Relaxed point defects in Hf5CN4 (R-3m)

Each is one defect in a periodic cell, named by the atoms that it adds and removes. Nearby atoms may have rearranged, and its site needn't be the most stable one. Unless it was free, the lattice is the bulk crystal's, which may come from another functional.

Cd in place of one C atom (C8CdHf45N36), relaxed in r2SCAN:
90
Lattice="4.8312 8.3678 0 -9.6623 0 0 0 -1.8595 13.1123" pbc="T T T"
Hf -4.831 2.789 0
Hf -1.608 2.789 0
Hf 1.608 2.789 0
Hf -6.439 5.58 0.004
Hf -3.223 5.58 0.004
Hf 4.831 8.365 0.011
N -8.055 0.936 1.302
N -4.831 0.933 1.293
N -1.607 0.936 1.302
N -6.431 3.723 1.299
N -3.231 3.723 1.299
N 0 3.717 1.3
N -4.831 6.494 1.303
N -1.611 6.503 1.297
N 1.611 6.503 1.297
Hf -6.438 1.874 2.563
Hf -3.224 1.874 2.563
Hf 0 1.861 2.612
Hf -4.831 4.65 2.591
Hf -1.627 4.64 2.561
Hf 1.627 4.64 2.561
Hf -3.231 7.429 2.554
Hf 0 7.443 2.571
Hf 3.231 7.429 2.554
N -6.399 -0.029 3.827
N -3.263 -0.029 3.827
N 0 -0.037 3.834
N -1.638 2.807 3.836
N 1.638 2.807 3.836
N 0 5.626 3.821
N -4.831 2.801 3.864
N -3.226 5.576 3.86
N 3.226 5.576 3.86
Hf -7.877 0.83 5.083
Hf -1.785 0.83 5.083
Hf 0 3.92 5.089
Hf -4.831 0.941 5.265
Hf -6.457 3.708 5.267
Hf -3.205 3.708 5.267
Hf -4.831 6.522 5.268
Hf -1.623 6.501 5.267
Hf 1.623 6.501 5.267
C -4.831 -0.929 6.561
C -6.438 1.86 6.556
C -3.224 1.86 6.556
Cd 0 1.86 6.556
C -4.831 4.648 6.552
C -1.612 4.651 6.558
C 1.612 4.651 6.558
C -3.219 7.436 6.554
C 3.219 7.436 6.554
Hf -6.457 0.011 7.845
Hf -3.205 0.011 7.845
Hf -4.831 2.778 7.847
Hf -3.209 5.585 7.846
Hf 0 5.565 7.844
Hf 3.209 5.585 7.846
Hf 0 -0.201 8.024
Hf -1.785 2.889 8.03
Hf 1.785 2.889 8.03
N -4.831 0.918 9.248
N -8.024 0.912 9.276
N -1.638 0.912 9.276
N -6.399 3.748 9.285
N -3.263 3.748 9.285
N 0 3.756 9.279
N -4.831 6.461 9.291
N -1.605 6.51 9.252
N 1.605 6.51 9.252
Hf -4.831 -0.931 10.521
Hf -6.438 1.845 10.549
Hf -3.224 1.845 10.549
Hf 0 1.858 10.5
Hf -4.831 4.644 10.541
Hf -8.036 -0.92 10.551
Hf -1.627 -0.92 10.551
Hf -1.6 4.658 10.558
Hf 1.6 4.658 10.558
N -6.431 -0.004 11.814
N -3.231 -0.004 11.814
N 0 0.002 11.812
N -4.831 2.786 11.819
N -1.607 2.783 11.81
N 1.607 2.783 11.81
N -3.22 5.584 11.815
N 0 5.593 11.809
N 3.22 5.584 11.815
Hf 0 3.722 13.101
Hf -1.608 6.507 13.108
Hf 1.608 6.507 13.108

Cd in place of one N atom (C9CdHf45N35), relaxed in r2SCAN:
90
Lattice="4.8312 8.3678 0 -9.6623 0 0 0 -1.8595 13.1123" pbc="T T T"
Hf 0 0.001 0.028
N 0 3.791 1.241
N -1.546 6.466 1.246
N 1.546 6.466 1.246
N -8.022 0.95 1.255
N -4.831 0.947 1.308
N -1.64 0.95 1.255
N -6.432 3.715 1.307
N -3.231 3.715 1.307
N -4.831 6.467 1.259
Hf -3.068 7.356 2.45
Hf 3.068 7.356 2.45
Hf 0 2.035 2.46
Hf -6.468 1.843 2.599
Hf -3.194 1.843 2.599
Hf -1.624 4.642 2.599
Hf 1.624 4.642 2.599
Hf -4.831 4.673 2.601
Hf 0 7.452 2.591
N -6.391 -0.003 3.877
N -3.271 -0.003 3.877
Cd 0 -0.002 3.926
N -4.831 2.789 3.853
N -1.635 2.834 3.881
N 1.635 2.834 3.881
N -3.192 5.537 3.877
N 3.192 5.537 3.877
N 0 5.581 3.866
Hf -4.831 0.923 5.269
Hf -6.448 3.721 5.268
Hf -3.215 3.721 5.268
Hf 0 3.699 5.263
Hf -1.628 6.521 5.264
Hf 1.628 6.521 5.264
Hf -7.892 1.02 5.382
Hf -1.77 1.02 5.382
Hf -4.831 6.321 5.375
C -6.402 1.885 6.62
C -3.261 1.885 6.62
C 0 1.878 6.592
C -4.831 4.602 6.623
C -1.605 4.651 6.567
C 1.605 4.651 6.567
C -3.204 7.429 6.593
C 0 7.43 6.562
C 3.204 7.429 6.593
Hf 0 -0.001 7.835
Hf 0 5.58 7.849
Hf -6.435 -0.011 7.883
Hf -3.227 -0.011 7.883
Hf -4.831 2.787 7.899
Hf -1.604 2.8 7.888
Hf 1.604 2.8 7.888
Hf -3.21 5.583 7.882
Hf 3.21 5.583 7.882
N -8.056 0.923 9.246
N -1.607 0.923 9.246
N 0 3.731 9.229
N -1.604 6.504 9.245
N 1.604 6.504 9.245
N -4.831 0.923 9.257
N -6.446 3.726 9.258
N -3.216 3.726 9.258
N -4.831 6.509 9.253
Hf -8.052 -0.926 10.519
Hf -4.831 -0.929 10.521
Hf -1.61 -0.926 10.519
Hf -6.438 1.859 10.526
Hf -3.224 1.859 10.526
Hf 0 1.866 10.516
Hf -4.831 4.642 10.53
Hf -1.603 4.646 10.52
Hf 1.603 4.646 10.52
N -6.44 -0.002 11.793
N -3.223 -0.002 11.793
N 0 -0.01 11.794
N -4.831 2.787 11.799
N -1.618 2.781 11.782
N 1.618 2.781 11.782
N -3.23 5.589 11.789
N 0 5.59 11.781
N 3.23 5.589 11.789
Hf -6.433 -1.856 13.082
Hf -3.229 -1.856 13.082
Hf -8.042 0.933 13.077
Hf -4.831 0.93 13.101
Hf -1.62 0.933 13.077
Hf -6.446 3.71 13.075
Hf -3.217 3.71 13.075
Hf 0 3.722 13.065

Mo in place of one Hf atom (C9Hf44MoN36), relaxed in r2SCAN:
90
Lattice="4.8312 8.3678 0 -9.6623 0 0 0 -1.8595 13.1123" pbc="T T T"
Hf -6.433 0.002 0.005
Hf -3.224 0.002 0.005
Hf 0.003 5.581 0.021
N -8.053 0.93 1.312
N -4.829 0.935 1.316
N -1.604 0.93 1.312
N -6.439 3.723 1.317
N -3.217 3.723 1.317
N 0.003 3.718 1.307
N -4.828 6.509 1.319
N -1.615 6.507 1.308
N 1.62 6.507 1.308
Hf -6.436 1.857 2.589
Hf -3.221 1.857 2.588
Hf 0.003 1.871 2.588
Hf -4.829 4.647 2.601
Hf -1.598 4.655 2.591
Hf 1.604 4.655 2.591
Hf -3.208 7.441 2.593
Hf 0.003 7.435 2.591
Hf 3.213 7.441 2.593
N -6.441 0.01 3.878
N -3.215 0.01 3.878
N 0.003 0.002 3.884
N -4.828 2.796 3.881
N -1.614 2.786 3.877
N 1.62 2.786 3.877
N -3.229 5.576 3.877
N 0.003 5.579 3.905
N 3.234 5.576 3.877
Hf -8.061 0.923 5.283
Hf -4.828 0.926 5.258
Hf -1.596 0.923 5.283
Hf -6.443 3.722 5.266
Hf -3.214 3.722 5.266
Hf 0.003 3.698 5.281
Hf -4.828 6.523 5.283
Hf -1.625 6.521 5.277
Hf 1.631 6.521 5.277
C 0.003 1.87 6.546
C -3.214 7.437 6.549
C 3.22 7.437 6.549
C -4.828 -0.924 6.571
C -6.447 1.858 6.561
C -3.21 1.858 6.561
C -1.613 4.647 6.569
C 1.618 4.647 6.57
C -4.828 4.658 6.561
Mo 0.003 0.006 7.729
Hf -6.458 0.005 7.861
Hf -3.199 0.006 7.861
Hf -4.828 2.787 7.86
Hf -1.598 2.765 7.861
Hf 1.604 2.765 7.861
Hf -3.235 5.602 7.866
Hf 0.003 5.582 7.853
Hf 3.24 5.601 7.866
N -4.828 0.926 9.228
N -6.446 3.724 9.232
N -3.211 3.724 9.232
N 0.003 3.71 9.234
N -4.829 6.484 9.248
N -1.617 6.513 9.235
N 1.622 6.513 9.235
N -8.027 0.943 9.252
N -1.63 0.943 9.251
Hf -8.07 -0.922 10.494
Hf -4.828 -0.919 10.515
Hf -1.587 -0.921 10.494
Hf 0.003 1.843 10.494
Hf -6.418 1.868 10.526
Hf -3.238 1.868 10.526
Hf -4.828 4.63 10.53
Hf -1.613 4.648 10.523
Hf 1.618 4.648 10.523
N -6.45 -0.003 11.794
N -3.207 -0.003 11.794
N 0.003 0.005 11.791
N -4.829 2.792 11.814
N -1.595 2.787 11.795
N 1.601 2.787 11.795
N -3.218 5.592 11.794
N 0.003 5.574 11.796
N 3.224 5.591 11.794
Hf 0.003 -1.854 13.105
Hf -4.828 0.928 13.107
Hf -1.603 0.927 13.107
Hf 1.608 0.927 13.107
Hf -3.218 3.723 13.107
Hf 3.223 3.723 13.108

Mo in place of one C atom (C8Hf45MoN36), relaxed in r2SCAN:
90
Lattice="4.8312 8.3678 0 -9.6623 0 0 0 -1.8595 13.1123" pbc="T T T"
Hf -6.438 0.008 0.002
Hf 0.001 0.005 0.004
Hf -8.047 2.789 0.009
Hf -6.433 5.584 0.011
Hf -3.216 5.581 0.007
Hf 0.002 5.577 0
N -8.052 0.926 1.299
N -4.817 0.937 1.292
N -1.62 0.93 1.305
N -6.435 3.721 1.305
N -3.242 3.705 1.299
N -0.006 3.717 1.301
N -4.849 6.496 1.305
N -1.593 6.521 1.275
N 1.62 6.518 1.299
Hf -1.651 4.67 2.521
Hf -3.226 7.398 2.52
Hf -6.442 1.866 2.574
Hf -3.223 1.858 2.593
Hf 0.006 1.863 2.573
Hf -4.849 4.638 2.596
Hf 1.612 4.648 2.565
Hf -0.001 7.438 2.566
Hf 3.221 7.441 2.592
N -0.021 -0.052 3.818
N -6.374 -0.04 3.808
N -1.673 2.796 3.811
N 1.6 2.789 3.801
N 0 5.663 3.803
N -3.212 0.003 3.885
N -4.862 2.778 3.872
N -3.249 5.563 3.853
N 3.195 5.56 3.874
Hf -7.985 0.663 5.029
Hf -0.203 3.907 5.007
Hf -4.836 0.927 5.262
Hf -1.589 0.942 5.273
Hf -6.526 3.667 5.302
Hf -3.28 3.714 5.252
Hf -4.864 6.463 5.255
Hf -1.626 6.496 5.257
Hf 1.604 6.508 5.263
Mo 0.596 2.225 6.448
C -1.67 4.681 6.54
C -3.223 7.371 6.542
C -6.53 1.837 6.583
C -3.236 1.861 6.555
C -4.873 4.626 6.563
C 1.546 4.579 6.576
C -0.012 7.428 6.563
C 3.214 7.423 6.554
Hf -6.46 0.011 7.837
Hf -0.004 0.006 7.844
Hf -1.614 2.784 7.844
Hf 0.001 5.546 7.831
Hf -3.231 5.572 7.839
Hf -3.223 -0.002 7.855
Hf -4.833 2.777 7.865
Hf 3.21 5.58 7.865
Hf 1.73 2.847 8.344
N -4.832 0.921 9.246
N -3.2 3.715 9.242
N -4.823 6.53 9.239
N -1.62 6.5 9.248
N 1.602 6.511 9.245
N -8.014 0.89 9.348
N -1.607 0.931 9.257
N -6.326 3.78 9.334
N -0.013 3.765 9.349
Hf -8.05 -0.92 10.538
Hf -4.821 -0.925 10.522
Hf -1.612 -0.925 10.525
Hf -3.211 1.85 10.525
Hf -1.598 4.646 10.532
Hf -4.821 4.659 10.549
Hf -6.381 1.841 10.604
Hf -0.018 1.848 10.58
Hf 1.632 4.71 10.607
N -6.436 -0.021 11.817
N -3.218 0.003 11.811
N 0.001 -0.013 11.817
N -4.796 2.806 11.83
N -1.626 2.797 11.814
N 1.62 2.795 11.835
N -3.206 5.584 11.815
N -0.018 5.591 11.816
N 3.254 5.597 11.835
Hf -3.214 -1.856 13.098
Hf -4.831 0.932 13.107
Hf -1.605 0.93 13.106

Mo in place of one N atom (C9Hf45MoN35), relaxed in r2SCAN:
90
Lattice="4.8312 8.3678 0 -9.6623 0 0 0 -1.8595 13.1123" pbc="T T T"
Hf -6.443 0.004 0.015
Hf -3.219 0.004 0.015
Hf -4.831 2.799 0.028
Hf -6.431 5.573 0.027
Hf -3.231 5.573 0.027
Hf 0 5.573 0.018
N -8.035 0.915 1.285
N -4.831 0.933 1.311
N -1.628 0.915 1.285
N 0 3.739 1.279
N -1.617 6.507 1.306
N 1.617 6.507 1.306
N -6.366 3.763 1.441
N -3.296 3.763 1.441
N -4.831 6.424 1.441
Hf 0 1.866 2.491
Hf -6.437 1.85 2.603
Hf -3.226 1.85 2.603
Hf -1.6 4.658 2.605
Hf 1.6 4.658 2.605
Hf -3.205 7.437 2.61
Hf 0 7.435 2.575
Hf 3.205 7.437 2.61
Hf -4.831 4.65 2.651
N -1.6 2.779 3.849
N 1.6 2.779 3.849
N -6.442 0.002 3.882
N -3.221 0.002 3.882
N 0 0.016 3.851
N -4.831 2.773 3.908
N -3.21 5.587 3.907
N 0 5.582 3.884
N 3.21 5.587 3.907
Hf -8.059 0.93 5.249
Hf -1.603 0.93 5.249
Hf 0 3.709 5.242
Hf -4.831 0.921 5.257
Hf -6.451 3.717 5.272
Hf -3.212 3.717 5.272
Hf -4.831 6.516 5.28
Hf -1.609 6.511 5.259
Hf 1.609 6.511 5.259
C -8.052 -0.928 6.544
C -4.831 -0.928 6.549
C -1.61 -0.928 6.544
C -6.442 1.858 6.545
C -3.22 1.858 6.545
C 0 1.857 6.54
C -4.831 4.648 6.546
C -1.61 4.647 6.544
C 1.61 4.647 6.544
Hf -6.446 0.001 7.835
Hf -3.217 0.001 7.835
Hf -4.831 2.791 7.841
Hf -1.605 2.788 7.83
Hf 1.605 2.788 7.83
Hf -3.219 5.58 7.837
Hf 0 5.574 7.81
Hf 3.219 5.58 7.837
Hf 0 0.004 7.858
N -8.029 0.942 9.212
N -4.831 0.923 9.206
N -1.633 0.942 9.212
N -6.446 3.719 9.203
N -3.216 3.719 9.203
N 0 3.72 9.223
N -4.831 6.486 9.212
N -1.612 6.51 9.225
N 1.612 6.51 9.225
Hf -8.086 -0.912 10.525
Hf -4.831 -0.925 10.478
Hf -1.577 -0.912 10.525
Hf 0 1.818 10.518
Hf -6.429 1.867 10.478
Hf -3.233 1.867 10.478
Hf -4.831 4.637 10.484
Hf -1.617 4.647 10.482
Hf 1.617 4.647 10.482
N -6.352 -0.015 11.755
N -3.31 -0.015 11.755
N -4.831 2.79 11.77
N -1.639 2.876 11.758
N 1.639 2.876 11.758
N -3.16 5.509 11.759
N 3.16 5.509 11.759
N 0 5.577 11.773
Mo 0 0.003 12.44
Hf -7.715 1.126 13.081
Hf -1.947 1.126 13.081
Hf -4.831 6.121 13.08

Zr in place of one Hf atom (C9Hf44N36Zr), relaxed in r2SCAN:
90
Lattice="4.8312 8.3678 0 -9.6623 0 0 0 -1.8595 13.1123" pbc="T T T"
Zr -9.659 0.002 0.002
Hf -6.444 0.001 0.001
Hf -3.214 0.001 0.001
Hf -8.053 2.785 0.001
Hf -4.828 2.791 0.003
Hf -1.604 2.785 0.001
Hf -6.436 5.585 0
Hf -3.221 5.586 0.001
N -8.021 0.947 1.335
N -4.828 0.929 1.313
N -1.636 0.946 1.334
N -6.44 3.722 1.314
N -3.216 3.721 1.313
N 0.003 3.721 1.313
N -4.83 6.476 1.334
N -1.607 6.509 1.313
N 1.613 6.509 1.314
Hf -6.435 1.863 2.599
Hf -3.222 1.864 2.6
Hf 0.002 1.858 2.587
Hf -4.827 4.646 2.6
Hf -1.608 4.65 2.593
Hf 1.613 4.65 2.594
Hf -3.222 7.441 2.587
Hf 0.002 7.441 2.594
Hf 3.227 7.442 2.586
N -6.44 0.001 3.876
N -3.217 0.001 3.876
N 0.003 0.002 3.876
N -4.829 2.792 3.883
N -1.606 2.791 3.876
N 1.612 2.792 3.876
N -3.218 5.583 3.877
N 0.003 5.581 3.874
N 3.223 5.582 3.876
Hf -8.049 0.931 5.262
Hf -4.828 0.931 5.264
Hf -1.608 0.931 5.262
Hf -6.438 3.72 5.265
Hf -3.218 3.719 5.265
Hf 0.003 3.72 5.262
Hf -4.828 6.509 5.262
Hf -1.607 6.509 5.262
Hf 1.612 6.509 5.263
C -8.049 -0.928 6.558
C -4.829 -0.928 6.557
C -1.607 -0.928 6.557
C -6.439 1.86 6.558
C -3.218 1.86 6.559
C 0.003 1.86 6.555
C -4.828 4.651 6.559
C -1.608 4.651 6.556
C 1.613 4.651 6.555
Hf -1.607 2.792 7.849
Hf 1.613 2.792 7.85
Hf -6.437 0.003 7.852
Hf -3.219 0.003 7.852
Hf 0.002 0.003 7.851
Hf -4.828 2.791 7.852
Hf -3.218 5.581 7.852
Hf 0.003 5.581 7.851
Hf 3.223 5.581 7.853
N -8.049 0.929 9.238
N -4.828 0.931 9.239
N -1.608 0.929 9.238
N -6.438 3.72 9.238
N -3.219 3.72 9.239
N 0.003 3.719 9.23
N -4.828 6.51 9.239
N -1.61 6.51 9.238
N 1.615 6.51 9.238
Hf -8.052 -0.93 10.528
Hf -4.828 -0.929 10.521
Hf -1.605 -0.931 10.527
Hf -6.439 1.861 10.521
Hf -3.218 1.861 10.52
Hf 0.003 1.865 10.515
Hf -1.603 4.648 10.515
Hf 1.609 4.648 10.515
Hf -4.829 4.653 10.527
N -6.438 0.003 11.802
N -3.218 0.003 11.802
N 0.001 0.034 11.779
N -4.828 2.791 11.802
N -1.61 2.79 11.801
N 1.615 2.789 11.801
N -3.191 5.564 11.779
N 0.002 5.582 11.801
N 3.197 5.565 11.781
Hf 0.004 3.721 13.111

Zr in place of one C atom (C8Hf45N36Zr), relaxed in r2SCAN:
90
Lattice="4.8312 8.3678 0 -9.6623 0 0 0 -1.8595 13.1123" pbc="T T T"
Hf -6.436 0.003 0.004
Hf -0.002 -0.001 0.008
Hf -8.048 2.787 0.018
Hf -3.223 5.579 0.003
Hf 0.003 5.584 0.004
Hf 3.224 5.583 0.006
N -8.061 0.924 1.291
N -4.82 0.941 1.294
N -1.622 0.926 1.304
N -6.429 3.725 1.304
N -3.243 3.708 1.295
N -0.012 3.711 1.287
N -4.848 6.493 1.307
N -1.603 6.514 1.275
N 1.626 6.515 1.303
Hf -1.644 4.664 2.521
Hf -3.224 7.403 2.516
Hf -6.454 1.868 2.566
Hf -3.226 1.862 2.592
Hf -0.002 1.86 2.582
Hf -4.844 4.64 2.593
Hf 1.61 4.634 2.561
Hf -0.001 7.437 2.558
Hf 3.222 7.435 2.592
N -6.354 -0.053 3.799
N -0.032 -0.064 3.807
N -1.686 2.788 3.804
N 1.612 2.793 3.831
N -3.255 5.563 3.845
N 0.003 5.688 3.796
N -3.218 0.001 3.874
N -4.852 2.776 3.865
N 3.202 5.569 3.867
Hf -7.954 0.67 4.936
Hf -0.182 3.928 4.918
Hf -1.636 0.913 5.244
Hf -4.828 0.928 5.263
Hf -6.459 3.708 5.263
Hf -3.246 3.708 5.258
Hf -4.852 6.491 5.259
Hf -1.625 6.495 5.255
Hf 1.609 6.512 5.263
Zr 0.745 2.3 6.466
C -1.632 4.635 6.541
C 1.561 4.578 6.55
C -3.239 7.422 6.54
C -6.529 1.853 6.553
C -3.247 1.854 6.558
C -4.855 4.634 6.56
C -0.021 7.424 6.567
C 3.204 7.417 6.558
Hf -6.498 0.027 7.821
Hf -0.004 5.511 7.817
Hf -3.229 5.577 7.836
Hf -3.234 -0.008 7.855
Hf -0.04 -0.043 7.915
Hf -4.828 2.775 7.859
Hf -1.675 2.779 7.913
Hf 3.212 5.59 7.861
Hf 1.745 2.865 8.413
N -4.842 0.915 9.246
N -3.211 3.718 9.247
N -4.828 6.516 9.248
N -1.616 6.503 9.245
N 1.591 6.505 9.249
N -1.627 0.92 9.275
N -6.308 3.792 9.339
N -8.014 0.873 9.373
N -0.03 3.78 9.376
Hf -8.055 -0.921 10.539
Hf -4.83 -0.929 10.521
Hf -1.622 -0.926 10.532
Hf -3.217 1.843 10.536
Hf -1.603 4.644 10.535
Hf -6.391 1.84 10.608
Hf -0.017 1.849 10.579
Hf -4.818 4.658 10.558
Hf 1.623 4.703 10.615
N -6.441 -0.022 11.818
N -3.225 0.001 11.816
N -0.004 -0.014 11.825
N -4.803 2.797 11.83
N -1.626 2.794 11.822
N 1.61 2.786 11.847
N -3.205 5.587 11.817
N -0.021 5.591 11.812
N 3.249 5.599 11.834
Hf -3.22 -1.856 13.097
Hf -4.835 0.927 13.11
Hf -1.611 0.926 13.109

Zr in place of one N atom (C9Hf45N35Zr), relaxed in r2SCAN:
90
Lattice="4.8312 8.3678 0 -9.6623 0 0 0 -1.8595 13.1123" pbc="T T T"
Hf -3.219 5.581 0.044
Hf 0 5.587 0.038
Hf 3.219 5.581 0.044
Hf -6.433 -0.006 0.05
Hf -3.229 -0.006 0.05
Hf -4.831 2.793 0.05
N -4.831 0.932 1.344
N -6.45 3.716 1.327
N -3.213 3.716 1.327
N -4.831 6.512 1.33
N -8.016 0.913 1.355
N -1.646 0.913 1.355
N 0 3.754 1.356
N -1.612 6.508 1.35
N 1.612 6.508 1.35
Hf -6.437 1.877 2.618
Hf -3.225 1.877 2.618
Hf 0 1.852 2.557
Hf -1.629 4.644 2.616
Hf 1.629 4.644 2.616
Hf -3.239 7.43 2.616
Hf 0 7.439 2.607
Hf 3.239 7.43 2.616
Hf -4.831 4.649 2.655
N -6.442 -0.001 3.876
N -3.22 -0.001 3.876
N 0 0.018 3.893
N -4.831 2.775 3.899
N -1.596 2.783 3.885
N 1.596 2.783 3.885
N -3.204 5.585 3.896
N 0 5.577 3.87
N 3.204 5.585 3.896
Hf 0 3.714 5.248
Hf -8.052 0.93 5.264
Hf -4.831 0.943 5.266
Hf -1.611 0.93 5.264
Hf -6.427 3.717 5.25
Hf -3.235 3.717 5.25
Hf -4.831 6.501 5.256
Hf -1.617 6.509 5.257
Hf 1.617 6.509 5.257
C -4.831 -0.917 6.518
C -1.622 4.639 6.524
C 1.622 4.639 6.524
C -8.055 -0.925 6.564
C -1.607 -0.925 6.564
C -6.443 1.86 6.557
C -3.219 1.86 6.557
C 0 1.856 6.56
C -4.831 4.647 6.565
Hf -6.436 0.001 7.841
Hf -3.227 0.001 7.841
Hf -1.616 2.79 7.833
Hf 1.616 2.79 7.833
Hf -3.219 5.577 7.832
Hf 0 5.581 7.818
Hf 3.219 5.577 7.832
Hf 0 -0.002 7.868
Hf -4.831 2.787 7.861
N 0 3.816 9.107
N -1.531 6.452 9.103
N 1.531 6.452 9.103
N -8.043 0.941 9.247
N -1.62 0.941 9.247
N -4.831 6.491 9.248
N -4.831 0.947 9.254
N -6.428 3.717 9.255
N -3.234 3.717 9.255
Hf -4.831 -0.941 10.5
Hf -6.486 1.835 10.517
Hf -3.177 1.835 10.517
Hf -4.831 4.706 10.518
Hf -1.599 4.651 10.504
Hf 1.599 4.651 10.504
Hf -7.651 -1.148 10.576
Hf -2.011 -1.148 10.576
Hf 0 2.298 10.566
Zr 0 -0.02 10.961
N -4.831 2.791 11.808
N 0 5.579 11.849
N -6.327 0.023 11.872
N -3.336 0.023 11.872
N -1.684 2.874 11.862
N 1.684 2.874 11.862
N -3.177 5.472 11.863
N 3.177 5.472 11.863
Hf 0 -1.831 13.105
Hf -1.583 0.917 13.099
Hf 1.583 0.917 13.099
